Relaxed structures from a DFT study of SiCl2 adsorbed on bare CoSi2(111), ending in a Si-Co-Si trilayer

They can include metastable forms and reference structures, such as a clean host or a free molecule. Learned potentials proposed many of the starting structures, and made any amorphous part.

A slab (Cl2Co27Si55), relaxed in r2SCAN+rVV10 with the first 27 atoms held:
84
Lattice="11.2586 0 0 -5.6293 9.7502 0 0 0 29" pbc="T T F"
Si 0 0 5
Si 3.753 0 5
Si 7.506 0 5
Si -1.876 3.25 5
Si 1.876 3.25 5
Si 5.629 3.25 5
Si -3.753 6.5 5
Si 0 6.5 5
Si 3.753 6.5 5
Co 0 2.167 5.766
Co 3.753 2.167 5.766
Co 7.506 2.167 5.766
Co -1.876 5.417 5.766
Co 1.876 5.417 5.766
Co 5.629 5.417 5.766
Co -3.753 8.667 5.766
Co 0 8.667 5.766
Co 3.753 8.667 5.766
Si 1.876 1.083 6.532
Si 5.629 1.083 6.532
Si 9.382 1.083 6.532
Si 0 4.333 6.532
Si 3.753 4.333 6.532
Si 7.506 4.333 6.532
Si -1.876 7.583 6.532
Si 1.876 7.583 6.532
Si 5.629 7.583 6.532
Si -0.009 2.155 8.049
Si 3.77 2.156 8.049
Si 7.511 2.163 8.032
Si -1.872 5.414 8.038
Si 1.88 5.431 8.043
Si 5.634 5.413 8.038
Si -3.748 8.657 8.036
Si 0.007 8.664 8.036
Si 3.755 8.663 8.035
Co 1.882 1.071 8.834
Co 0.006 4.334 8.832
Co 3.756 4.334 8.833
Co 7.511 4.327 8.841
Co -1.869 7.58 8.837
Co 5.632 7.579 8.837
Co 5.653 1.073 8.867
Co 9.369 1.072 8.868
Co 1.882 7.597 8.856
Si -1.869 3.249 9.618
Si 1.88 3.243 9.613
Si 5.632 3.249 9.618
Si -3.748 6.501 9.623
Si 0.007 6.5 9.636
Si 3.756 6.5 9.636
Si -1.867 9.746 9.63
Si 5.631 9.746 9.629
Si 1.882 9.742 9.685
Si 1.886 1.065 11.128
Si 0.012 4.329 11.124
Si 3.758 4.329 11.125
Si 7.515 4.356 11.125
Si -1.877 7.564 11.122
Si 1.886 7.576 11.146
Si 5.648 7.563 11.123
Si 5.672 1.065 11.169
Si 9.358 1.063 11.17
Co -1.867 3.247 11.902
Co 1.884 3.24 11.904
Co 5.635 3.247 11.902
Co -3.745 6.495 11.926
Co 0.014 6.489 11.935
Co 3.754 6.489 11.936
Co -1.86 9.74 11.922
Co 5.629 9.74 11.922
Co 1.884 9.693 12.131
Si 0.019 2.164 12.549
Si 3.743 2.165 12.551
Si 7.512 2.27 12.622
Si -1.868 5.416 12.58
Si 1.881 5.391 12.588
Si 5.632 5.417 12.582
Si -0.043 8.613 12.582
Si 3.809 8.614 12.584
Si -3.748 8.664 12.587
Si 7.519 0.508 14.243
Cl 5.921 0.502 15.536
Cl 9.123 0.524 15.531

A slab (Cl2Co27Si55), relaxed in r2SCAN+rVV10 with the first 27 atoms held:
84
Lattice="11.2586 0 0 -5.6293 9.7502 0 0 0 29" pbc="T T F"
Si 0 0 5
Si 3.753 0 5
Si 7.506 0 5
Si -1.876 3.25 5
Si 1.876 3.25 5
Si 5.629 3.25 5
Si -3.753 6.5 5
Si 0 6.5 5
Si 3.753 6.5 5
Co 0 2.167 5.766
Co 3.753 2.167 5.766
Co 7.506 2.167 5.766
Co -1.876 5.417 5.766
Co 1.876 5.417 5.766
Co 5.629 5.417 5.766
Co -3.753 8.667 5.766
Co 0 8.667 5.766
Co 3.753 8.667 5.766
Si 1.876 1.083 6.532
Si 5.629 1.083 6.532
Si 9.382 1.083 6.532
Si 0 4.333 6.532
Si 3.753 4.333 6.532
Si 7.506 4.333 6.532
Si -1.876 7.583 6.532
Si 1.876 7.583 6.532
Si 5.629 7.583 6.532
Si 0.017 2.156 8.049
Si 3.757 2.163 8.033
Si 7.497 2.155 8.049
Si -1.872 5.431 8.043
Si 1.881 5.413 8.038
Si 5.633 5.414 8.038
Si -3.747 8.663 8.035
Si 0.001 8.663 8.036
Si 3.757 8.657 8.036
Co 9.387 1.07 8.834
Co 0.003 4.334 8.833
Co 3.758 4.327 8.841
Co 7.512 4.334 8.832
Co 1.879 7.579 8.837
Co 5.636 7.579 8.837
Co 1.9 1.072 8.868
Co 5.615 1.072 8.868
Co -1.872 7.597 8.856
Si -1.873 3.242 9.613
Si 1.879 3.248 9.616
Si 5.636 3.249 9.617
Si -3.747 6.499 9.636
Si 0.003 6.499 9.636
Si 3.757 6.5 9.623
Si -5.621 9.746 9.63
Si 1.877 9.745 9.629
Si -1.871 9.741 9.686
Si 9.391 1.065 11.128
Si 0.005 4.329 11.125
Si 7.518 4.329 11.124
Si 3.762 4.356 11.125
Si -1.868 7.576 11.146
Si 1.895 7.563 11.123
Si 5.629 7.564 11.122
Si 1.919 1.064 11.17
Si 5.604 1.064 11.17
Co -1.87 3.24 11.904
Co 1.882 3.247 11.9
Co 5.638 3.247 11.901
Co -3.739 6.488 11.936
Co 0 6.489 11.936
Co 3.76 6.495 11.926
Co -5.613 9.74 11.923
Co 1.875 9.74 11.921
Co -1.87 9.692 12.13
Si 7.524 2.164 12.548
Si -0.01 2.165 12.55
Si 3.76 2.27 12.621
Si -1.872 5.391 12.588
Si 1.879 5.417 12.581
Si 5.637 5.416 12.58
Si -3.797 8.613 12.583
Si 0.055 8.614 12.583
Si 3.757 8.664 12.587
Si 3.761 0.512 14.243
Cl 2.161 0.512 15.534
Cl 5.365 0.523 15.531

A slab (Cl2Co27Si55), relaxed in r2SCAN+rVV10 with the first 27 atoms held:
84
Lattice="11.2586 0 0 -5.6293 9.7502 0 0 0 29" pbc="T T F"
Si 0 0 5
Si 3.753 0 5
Si 7.506 0 5
Si -1.876 3.25 5
Si 1.876 3.25 5
Si 5.629 3.25 5
Si -3.753 6.5 5
Si 0 6.5 5
Si 3.753 6.5 5
Co 0 2.167 5.766
Co 3.753 2.167 5.766
Co 7.506 2.167 5.766
Co -1.876 5.417 5.766
Co 1.876 5.417 5.766
Co 5.629 5.417 5.766
Co -3.753 8.667 5.766
Co 0 8.667 5.766
Co 3.753 8.667 5.766
Si 1.876 1.083 6.532
Si 5.629 1.083 6.532
Si 9.382 1.083 6.532
Si 0 4.333 6.532
Si 3.753 4.333 6.532
Si 7.506 4.333 6.532
Si -1.876 7.583 6.532
Si 1.876 7.583 6.532
Si 5.629 7.583 6.532
Si 0.02 2.142 8.026
Si 3.764 2.185 8.035
Si 7.499 2.163 8.045
Si -1.882 5.411 8.041
Si 1.885 5.419 8.042
Si 5.631 5.418 8.031
Si -3.758 8.653 8.03
Si 0.006 8.668 7.951
Si 3.756 8.659 8.048
Co 9.411 1.091 8.835
Co 0.001 4.289 8.823
Co 3.759 4.346 8.845
Co 7.501 4.329 8.841
Co 5.621 1.024 8.895
Co 1.879 1.081 8.882
Co -1.824 7.61 8.874
Co 1.818 7.619 8.899
Co 5.639 7.583 8.866
Si 3.696 0.024 9.506
Si 7.588 0.052 9.604
Si 5.635 3.244 9.632
Si 9.376 3.244 9.64
Si 1.877 3.257 9.637
Si -0.001 6.391 9.569
Si -3.746 6.487 9.6
Si 3.743 6.508 9.645
Si 11.25 0.003 9.655
Co -0.067 8.697 10.435
Si 9.373 1.059 11.149
Si 0.002 4.324 11.131
Si 7.482 4.333 11.141
Si 3.758 4.369 11.123
Si -1.94 7.525 11.132
Si 1.926 1.053 11.184
Si 5.625 1.146 11.181
Si 1.963 7.531 11.194
Si 5.609 7.574 11.165
Co 1.862 3.23 11.938
Co 9.373 3.229 11.931
Co -3.746 6.524 11.912
Co -0.016 6.555 11.852
Co 1.788 9.716 11.905
Co 0.02 0.008 11.958
Co 5.626 3.217 11.961
Co 3.775 6.49 11.968
Si -1.848 5.358 12.519
Si -0.031 2.186 12.577
Si 7.546 2.153 12.581
Si 3.729 2.324 12.569
Si 1.839 5.397 12.587
Si 5.655 5.385 12.612
Si -3.723 8.699 12.589
Si 3.744 8.698 12.605
Si 0.088 8.581 12.83
Si -1.915 8.924 14.13
Cl 3.696 0.943 15.23
Cl -1.976 7.455 15.573

A slab (Cl2Co27Si55), relaxed in r2SCAN+rVV10 with the first 27 atoms held:
84
Lattice="11.2586 0 0 -5.6293 9.7502 0 0 0 29" pbc="T T F"
Si 0 0 5
Si 3.753 0 5
Si 7.506 0 5
Si -1.876 3.25 5
Si 1.876 3.25 5
Si 5.629 3.25 5
Si -3.753 6.5 5
Si 0 6.5 5
Si 3.753 6.5 5
Co 0 2.167 5.766
Co 3.753 2.167 5.766
Co 7.506 2.167 5.766
Co -1.876 5.417 5.766
Co 1.876 5.417 5.766
Co 5.629 5.417 5.766
Co -3.753 8.667 5.766
Co 0 8.667 5.766
Co 3.753 8.667 5.766
Si 1.876 1.083 6.532
Si 5.629 1.083 6.532
Si 9.382 1.083 6.532
Si 0 4.333 6.532
Si 3.753 4.333 6.532
Si 7.506 4.333 6.532
Si -1.876 7.583 6.532
Si 1.876 7.583 6.532
Si 5.629 7.583 6.532
Si -0.018 2.184 8.045
Si 3.755 2.179 8.046
Si 7.503 2.169 8.031
Si -1.882 5.418 8.023
Si 1.871 5.416 8.018
Si 5.629 5.406 8.026
Si 0.014 8.662 8.03
Si 3.761 8.667 8.022
Si -3.754 8.627 8.059
Co 1.864 1.073 8.804
Co 5.635 1.08 8.841
Co 7.507 4.335 8.829
Co 1.901 7.574 8.843
Co 9.37 1.077 8.852
Co -0.004 4.365 8.855
Co 3.742 4.356 8.876
Co -1.838 7.562 8.871
Co 5.606 7.551 8.899
Si 1.866 3.239 9.613
Si -1.879 3.253 9.633
Si 5.631 3.253 9.622
Si -3.737 6.493 9.641
Si -1.884 9.749 9.609
Si 5.624 9.744 9.627
Si 7.5 0.016 9.651
Si 0.027 6.498 9.706
Si 3.758 6.482 9.689
Si 1.929 7.588 11.017
Si 1.84 1.053 11.087
Si 5.634 1.098 11.126
Si 9.344 1.093 11.143
Si 7.527 4.325 11.111
Si -0.021 4.357 11.138
Si 3.716 4.363 11.171
Si 5.594 7.543 11.202
Si -1.822 7.551 11.164
Co 3.698 0.015 11.898
Co 1.838 3.186 11.892
Co -1.878 3.264 11.931
Co 5.606 3.265 11.907
Co -3.72 6.507 11.935
Co 5.619 9.735 11.924
Co 1.853 9.693 12.016
Co 0.198 6.548 12.173
Co 3.588 6.505 12.332
Si 3.735 2.162 12.541
Si -0.026 2.146 12.577
Si 7.492 2.193 12.587
Si -1.832 5.429 12.625
Si 5.72 5.388 12.561
Si -3.766 8.676 12.579
Si -0.169 8.788 12.61
Si 3.828 8.768 12.652
Si 1.8 5.12 12.834
Si 1.759 7.818 13.494
Cl 3.378 5.408 14.429
Cl 1.709 7.997 15.55

A slab (Cl2Co27Si55), relaxed in rev-vdW-DF2 with the first 27 atoms held:
84
Lattice="11.3464 0 0 -5.6732 9.8263 0 0 0 29.2262" pbc="T T F"
Si 0 0 5.039
Si 3.782 0 5.039
Si 7.564 0 5.039
Si -1.891 3.275 5.039
Si 1.891 3.275 5.039
Si 5.673 3.275 5.039
Si -3.782 6.551 5.039
Si 0 6.551 5.039
Si 3.782 6.551 5.039
Co 0 2.184 5.811
Co 3.782 2.184 5.811
Co 7.565 2.184 5.811
Co -1.891 5.459 5.811
Co 1.891 5.459 5.811
Co 5.673 5.459 5.811
Co -3.782 8.735 5.811
Co 0 8.735 5.811
Co 3.782 8.735 5.811
Si 1.891 1.091 6.583
Si 5.673 1.091 6.583
Si 9.455 1.091 6.583
Si 0 4.367 6.583
Si 3.782 4.367 6.583
Si 7.564 4.367 6.583
Si -1.891 7.642 6.583
Si 1.891 7.642 6.583
Si 5.673 7.642 6.583
Si 0.015 2.173 8.111
Si 3.785 2.179 8.096
Si 7.554 2.172 8.111
Si -1.888 5.475 8.104
Si 1.892 5.457 8.099
Si 5.678 5.457 8.099
Si -3.777 8.731 8.097
Si 0 8.73 8.097
Si 3.785 8.725 8.097
Co 1.913 1.079 8.942
Co 5.658 1.079 8.943
Co 9.459 1.079 8.906
Co -0.001 4.369 8.904
Co 3.786 4.363 8.91
Co 7.572 4.369 8.903
Co 1.892 7.639 8.91
Co 5.679 7.639 8.91
Co -1.888 7.655 8.93
Si 1.892 3.275 9.696
Si 5.681 3.275 9.697
Si 9.459 3.267 9.706
Si -3.777 6.55 9.725
Si 0.002 6.55 9.725
Si 3.786 6.554 9.71
Si -5.666 9.822 9.722
Si 1.892 9.822 9.72
Si -1.887 9.817 9.774
Si 9.462 1.073 11.22
Si 0.002 4.362 11.215
Si 3.789 4.398 11.211
Si 7.575 4.362 11.215
Si -1.885 7.634 11.24
Si 1.908 7.622 11.214
Si 5.67 7.623 11.214
Si 1.936 1.069 11.268
Si 5.64 1.068 11.268
Co -1.886 3.265 12.016
Co 1.896 3.273 11.995
Co 5.679 3.272 11.995
Co -3.769 6.537 12.042
Co -0.002 6.537 12.042
Co 3.787 6.549 12.034
Co -5.66 9.817 12.031
Co 1.887 9.816 12.028
Co -1.888 9.758 12.243
Si -0.011 2.182 12.687
Si 7.579 2.181 12.685
Si 3.786 2.303 12.745
Si -1.888 5.431 12.725
Si 1.892 5.457 12.714
Si 5.678 5.457 12.713
Si -3.838 8.675 12.722
Si 0.061 8.677 12.722
Si 3.784 8.736 12.727
Si 3.782 0.526 14.361
Cl 2.165 0.543 15.661
Cl 5.398 0.54 15.663

A slab (Cl2Co27Si55), relaxed in vdW-DF2 with the first 27 atoms held:
84
Lattice="11.6053 0 0 -5.8027 10.0505 0 0 0 29.8932" pbc="T T F"
Si 0 0 5.154
Si 3.869 0 5.154
Si 7.737 0 5.154
Si -1.934 3.35 5.154
Si 1.934 3.35 5.154
Si 5.802 3.35 5.154
Si -3.869 6.7 5.154
Si 0 6.7 5.154
Si 3.869 6.7 5.154
Co 0 2.234 5.944
Co 3.869 2.234 5.944
Co 7.737 2.234 5.944
Co -1.934 5.584 5.944
Co 1.934 5.584 5.944
Co 5.802 5.584 5.944
Co -3.869 8.934 5.944
Co 0 8.934 5.944
Co 3.869 8.934 5.944
Si 1.934 1.116 6.733
Si 5.802 1.116 6.733
Si 9.671 1.116 6.733
Si 0 4.466 6.733
Si 3.869 4.466 6.733
Si 7.737 4.466 6.733
Si -1.934 7.817 6.733
Si 1.934 7.817 6.733
Si 5.802 7.817 6.733
Si 0.019 2.217 8.294
Si 3.873 2.231 8.278
Si 7.726 2.216 8.294
Si -1.93 5.606 8.282
Si 1.931 5.58 8.278
Si 5.815 5.58 8.278
Si -3.863 8.927 8.275
Si 0.003 8.926 8.275
Si 3.872 8.921 8.276
Co 9.676 1.101 9.112
Co -0.007 4.467 9.107
Co 3.873 4.467 9.112
Co 7.753 4.467 9.106
Co -1.929 7.835 9.142
Co 1.936 7.811 9.116
Co 5.811 7.811 9.116
Co 1.962 1.1 9.16
Co 5.785 1.1 9.16
Si 9.676 3.337 9.946
Si 1.933 3.353 9.913
Si 5.813 3.354 9.914
Si 3.873 6.707 9.942
Si -3.861 6.695 9.961
Si 0.002 6.695 9.961
Si -5.797 10.045 9.959
Si -1.929 10.039 10.034
Si 1.939 10.045 9.957
Si 9.681 1.088 11.488
Si 0.006 4.452 11.477
Si 3.879 4.51 11.467
Si 7.751 4.452 11.477
Si -1.924 7.811 11.512
Si 1.954 7.789 11.477
Si 5.804 7.79 11.477
Si 2 1.077 11.553
Si 5.756 1.077 11.553
Co 1.949 3.341 12.253
Co 5.805 3.341 12.253
Co 9.68 3.332 12.303
Co -3.848 6.676 12.322
Co -0.004 6.676 12.322
Co 3.877 6.7 12.312
Co -5.782 10.035 12.314
Co 1.93 10.035 12.312
Co -1.928 9.957 12.597
Si -0.014 2.229 12.998
Si 7.758 2.229 12.997
Si -1.931 5.54 13.042
Si 1.936 5.579 13.022
Si 5.81 5.577 13.022
Si -3.938 8.854 13.046
Si 0.078 8.857 13.045
Si 3.871 8.938 13.05
Si 3.875 2.373 13.059
Si 3.874 0.632 14.736
Cl 2.233 0.692 16.055
Cl 5.515 0.697 16.054
